Relaxed structures from a DFT study of SiCl adsorbed on Ni-terminated δ-Ni2Si(100) (axes b < a < c)

They can include metastable forms and reference structures, such as a clean host or a free molecule. Learned potentials proposed many of the starting structures, and made any amorphous part.

A slab (ClNi48Si25), relaxed in rev-vdW-DF2 with the first 32 atoms held:
74
Lattice="10.2355 0 0 -0.551 10.2207 0 0 0 22.5" pbc="T T F"
Ni 0.311 1.679 6
Ni 7.85 4.234 6
Ni 5.154 6.789 6
Ni 2.457 9.344 6
Ni 4.737 0.949 6.646
Ni 2.041 3.504 6.646
Ni 9.58 6.059 6.646
Ni 6.883 8.614 6.646
Si 9.008 0.055 6.872
Si 6.311 2.61 6.872
Si 3.615 5.165 6.872
Si 0.918 7.72 6.872
Si 2.542 1.332 7.232
Si -0.155 3.887 7.232
Si 7.384 6.443 7.232
Si 4.687 8.998 7.232
Ni 8.507 2.226 7.459
Ni 5.81 4.782 7.459
Ni 3.114 7.337 7.459
Ni 0.417 9.892 7.459
Ni 6.777 0.401 8.104
Ni 4.081 2.956 8.104
Ni 1.384 5.511 8.104
Ni 8.923 8.067 8.104
Ni 0.762 2.154 8.508
Ni 8.3 4.709 8.508
Ni 5.604 7.264 8.508
Ni 2.907 9.819 8.508
Ni 9.268 0.329 9.154
Ni 6.571 2.884 9.154
Ni 3.874 5.439 9.154
Ni 1.178 7.994 9.154
Si 5 1.22 9.328
Si 9.835 6.335 9.326
Si 2.306 3.785 9.377
Si 7.14 8.886 9.477
Si 8.739 2.465 9.79
Si 6.053 5.008 9.772
Si 3.326 7.591 9.775
Si 0.643 10.137 9.79
Ni 2.787 1.588 9.927
Ni 0.086 4.145 9.926
Ni 7.624 6.683 9.984
Ni 4.914 9.251 9.986
Ni 7.218 0.817 10.547
Ni 9.314 8.531 10.547
Ni 4.522 3.435 10.565
Ni 1.839 5.976 10.565
Ni 5.172 6.809 10.863
Ni 0.376 1.747 11.021
Ni 7.86 4.256 11.067
Ni 2.479 9.357 11.068
Ni 4.721 1.003 11.554
Ni 2.018 3.48 11.615
Ni 9.634 6.045 11.552
Ni 6.754 8.48 11.778
Ni 8.517 2.165 12.213
Ni 0.355 9.898 12.212
Si 2.536 1.309 12.262
Si 6.281 2.61 12.264
Si -0.177 3.88 12.261
Ni 5.755 4.834 12.289
Si 7.522 6.317 12.328
Ni 3.168 7.284 12.288
Si 0.918 7.689 12.259
Si 4.553 9.13 12.332
Si 8.335 10.147 12.308
Si 3.491 5.036 12.441
Ni 6.717 0.431 12.909
Ni 4.067 2.902 12.947
Ni 1.329 5.496 12.947
Ni 8.954 8.008 12.908
Si 5.252 6.895 13.234
Cl 5.445 7.094 15.302

A slab (ClNi48Si25), relaxed in rev-vdW-DF2 with the first 32 atoms held:
74
Lattice="10.2355 0 0 -0.551 10.2207 0 0 0 22.5" pbc="T T F"
Ni 0.311 1.679 6
Ni 7.85 4.234 6
Ni 5.154 6.789 6
Ni 2.457 9.344 6
Ni 4.737 0.949 6.646
Ni 2.041 3.504 6.646
Ni 9.58 6.059 6.646
Ni 6.883 8.614 6.646
Si 9.008 0.055 6.872
Si 6.311 2.61 6.872
Si 3.615 5.165 6.872
Si 0.918 7.72 6.872
Si 2.542 1.332 7.232
Si -0.155 3.887 7.232
Si 7.384 6.443 7.232
Si 4.687 8.998 7.232
Ni 8.507 2.226 7.459
Ni 5.81 4.782 7.459
Ni 3.114 7.337 7.459
Ni 0.417 9.892 7.459
Ni 6.777 0.401 8.104
Ni 4.081 2.956 8.104
Ni 1.384 5.511 8.104
Ni 8.923 8.067 8.104
Ni 0.762 2.154 8.508
Ni 8.3 4.709 8.508
Ni 5.604 7.264 8.508
Ni 2.907 9.819 8.508
Ni 9.268 0.329 9.154
Ni 6.571 2.884 9.154
Ni 3.874 5.439 9.154
Ni 1.178 7.994 9.154
Si 4.973 1.198 9.282
Si 2.285 3.785 9.374
Si 9.842 6.337 9.378
Si 7.15 8.874 9.374
Si 8.764 2.489 9.74
Si 6.058 5.052 9.74
Si 3.359 7.56 9.809
Si 0.627 10.149 9.809
Ni 2.758 1.585 9.939
Ni 4.928 9.227 9.939
Ni 0.092 4.143 9.971
Ni 7.626 6.703 9.971
Ni 7.311 0.79 10.53
Ni 4.44 3.51 10.53
Ni 1.796 5.961 10.546
Ni 9.349 8.502 10.546
Ni 7.909 4.295 10.998
Ni 2.45 9.337 11.05
Ni 0.213 1.756 11.133
Ni 5.236 6.696 11.133
Ni 4.663 0.871 11.498
Si 6.269 2.566 11.523
Ni 2.071 3.456 11.636
Ni 9.575 6.055 11.619
Ni 6.833 8.642 11.636
Ni 3.116 7.266 12.221
Ni 0.346 9.89 12.221
Si 8.872 0.085 12.35
Si 2.527 1.302 12.279
Si -0.162 3.878 12.312
Si 3.652 5.031 12.35
Si 7.375 6.435 12.312
Si 0.873 7.673 12.301
Si 4.658 8.981 12.279
Ni 8.33 2.335 12.493
Ni 5.928 4.611 12.493
Ni 6.61 0.585 12.943
Ni 4.273 2.799 12.943
Ni 1.399 5.472 12.903
Ni 8.883 8.079 12.903
Si 6.39 2.693 13.958
Cl 6.878 3.209 15.916

A slab (ClNi48Si25), relaxed in rev-vdW-DF2 with the first 32 atoms held:
74
Lattice="10.2355 0 0 -0.551 10.2207 0 0 0 22.5" pbc="T T F"
Ni 0.311 1.679 6
Ni 7.85 4.234 6
Ni 5.154 6.789 6
Ni 2.457 9.344 6
Ni 4.737 0.949 6.646
Ni 2.041 3.504 6.646
Ni 9.58 6.059 6.646
Ni 6.883 8.614 6.646
Si 9.008 0.055 6.872
Si 6.311 2.61 6.872
Si 3.615 5.165 6.872
Si 0.918 7.72 6.872
Si 2.542 1.332 7.232
Si -0.155 3.887 7.232
Si 7.384 6.443 7.232
Si 4.687 8.998 7.232
Ni 8.507 2.226 7.459
Ni 5.81 4.782 7.459
Ni 3.114 7.337 7.459
Ni 0.417 9.892 7.459
Ni 6.777 0.401 8.104
Ni 4.081 2.956 8.104
Ni 1.384 5.511 8.104
Ni 8.923 8.067 8.104
Ni 0.762 2.154 8.508
Ni 8.3 4.709 8.508
Ni 5.604 7.264 8.508
Ni 2.907 9.819 8.508
Ni 9.268 0.329 9.154
Ni 6.571 2.884 9.154
Ni 3.874 5.439 9.154
Ni 1.178 7.994 9.154
Si 4.997 1.223 9.341
Si 2.301 3.774 9.347
Si 9.837 6.331 9.307
Si 7.139 8.889 9.347
Si 8.73 2.466 9.787
Si 6.038 5.017 9.787
Si 3.34 7.576 9.79
Si 0.644 10.131 9.79
Ni 2.776 1.576 9.927
Ni 0.077 4.134 9.926
Ni 7.617 6.688 9.926
Ni 4.918 9.245 9.927
Ni 7.191 0.847 10.541
Ni 4.504 3.393 10.541
Ni 1.81 5.942 10.537
Ni 9.33 8.515 10.537
Ni 0.348 1.713 11.038
Ni 5.186 6.828 11.038
Ni 7.887 4.273 11.059
Ni 2.478 9.367 11.058
Ni 9.561 6.039 11.527
Ni 4.709 0.918 11.568
Ni 2.019 3.483 11.575
Ni 6.863 8.592 11.575
Si 0.904 7.706 12.147
Ni 8.476 2.196 12.225
Si -0.163 3.844 12.248
Ni 5.782 4.749 12.225
Si 7.341 6.432 12.248
Si 2.519 1.306 12.254
Si 6.239 2.534 12.27
Si 3.547 5.069 12.274
Ni 3.107 7.281 12.256
Si 4.662 8.974 12.254
Ni 0.362 9.883 12.256
Si 8.365 10.203 12.274
Ni 6.721 0.36 12.903
Ni 4.043 2.898 12.903
Ni 1.31 5.481 12.921
Ni 8.897 7.991 12.921
Si 9.874 6.37 14.05
Cl 9.032 5.481 15.738

A slab (ClNi48Si25), relaxed in rev-vdW-DF2 with the first 32 atoms held:
74
Lattice="10.2355 0 0 -0.551 10.2207 0 0 0 22.5" pbc="T T F"
Ni 0.311 1.679 6
Ni 7.85 4.234 6
Ni 5.154 6.789 6
Ni 2.457 9.344 6
Ni 4.737 0.949 6.646
Ni 2.041 3.504 6.646
Ni 9.58 6.059 6.646
Ni 6.883 8.614 6.646
Si 9.008 0.055 6.872
Si 6.311 2.61 6.872
Si 3.615 5.165 6.872
Si 0.918 7.72 6.872
Si 2.542 1.332 7.232
Si -0.155 3.887 7.232
Si 7.384 6.443 7.232
Si 4.687 8.998 7.232
Ni 8.507 2.226 7.459
Ni 5.81 4.782 7.459
Ni 3.114 7.337 7.459
Ni 0.417 9.892 7.459
Ni 6.777 0.401 8.104
Ni 4.081 2.956 8.104
Ni 1.384 5.511 8.104
Ni 8.923 8.067 8.104
Ni 0.762 2.154 8.508
Ni 8.3 4.709 8.508
Ni 5.604 7.264 8.508
Ni 2.907 9.819 8.508
Ni 9.268 0.329 9.154
Ni 6.571 2.884 9.154
Ni 3.874 5.439 9.154
Ni 1.178 7.994 9.154
Si 2.281 3.749 9.282
Si 9.822 6.344 9.345
Si 5.002 1.208 9.368
Si 7.143 8.892 9.37
Si 6.068 5.046 9.723
Si 3.354 7.598 9.739
Si 8.717 2.482 9.808
Si 0.662 10.122 9.81
Ni 2.783 1.566 9.949
Ni 0.067 4.145 9.914
Ni 7.625 6.699 9.961
Ni 4.923 9.249 9.966
Ni 7.202 0.832 10.541
Ni 4.633 3.353 10.549
Ni 9.332 8.521 10.541
Ni 1.722 6.064 10.594
Ni 5.211 6.828 10.999
Ni 0.315 1.697 11.053
Ni 7.739 4.293 11.133
Ni 2.529 9.241 11.141
Ni 1.966 3.461 11.506
Si 3.578 5.123 11.523
Ni 4.687 0.955 11.621
Ni 9.564 6.03 11.593
Ni 6.869 8.604 11.609
Ni 8.439 2.211 12.222
Si 10.024 3.871 12.231
Ni 0.407 9.852 12.222
Si 2.513 1.337 12.295
Si 6.193 2.619 12.305
Si 7.362 6.435 12.304
Si 0.928 7.628 12.29
Si 4.67 8.973 12.302
Si 8.397 10.219 12.298
Ni 5.65 4.886 12.546
Ni 3.217 7.151 12.491
Ni 6.726 0.397 12.897
Ni 3.945 3.095 12.92
Ni 8.925 8.031 12.895
Ni 1.416 5.407 12.987
Si 3.624 5.152 13.942
Cl 1.795 5.252 15.271
